Relaxed point defects in Cd2ZnBeTe4 (I-4)

Each is one defect in a periodic cell, named by the atoms that it adds and removes. Nearby atoms may have rearranged, and its site needn't be the most stable one. Unless it was free, the lattice is the bulk crystal's, which may come from another functional.

One interstitial H atom (Be4Cd8HTe16Zn4), relaxed in r2SCAN with the lattice free:
33
Lattice="6.2087 6.2042 -0.0786 6.2778 -6.2735 0.0065 0.1737 -18.6342 -12.2166" pbc="T T T"
Cd 6.368 -12.479 -12.283
Te 4.693 -20.189 -10.656
Te 1.943 -17.123 -10.677
Te 8.223 -17.209 -10.64
Te 4.562 -13.882 -10.646
H 4.995 -17.093 -10.495
Be 4.095 -17.947 -9.849
Cd 6.109 -15.844 -9.211
Be 3.264 -12.398 -9.191
Cd 6.342 -9.368 -9.195
Te 7.825 -13.963 -7.771
Te 7.963 -7.534 -7.778
Te 4.708 -11.125 -7.679
Te 10.701 -11.373 -7.538
Cd 3.057 -9.368 -6.159
Zn 6.301 -12.633 -6.135
Cd 9.319 -9.358 -6.12
Zn 6.287 -6.326 -6.121
Te 7.581 -10.913 -4.529
Te 4.94 -7.972 -4.537
Te 11.147 -7.954 -4.517
Te 7.582 -4.672 -4.528
Cd 3.182 -6.24 -3.132
Be 6.233 -3.172 -3.097
Be 6.252 -9.443 -3.043
Cd 9.379 -6.292 -3.039
Te 7.748 -1.805 -1.732
Te 4.792 -4.497 -1.591
Te 1.469 -1.834 -1.594
Te 4.74 1.763 -1.6
Zn 9.313 -3.112 -0.067
Cd 6.288 -0.066 -0.056
Zn 9.328 3.041 -0.082
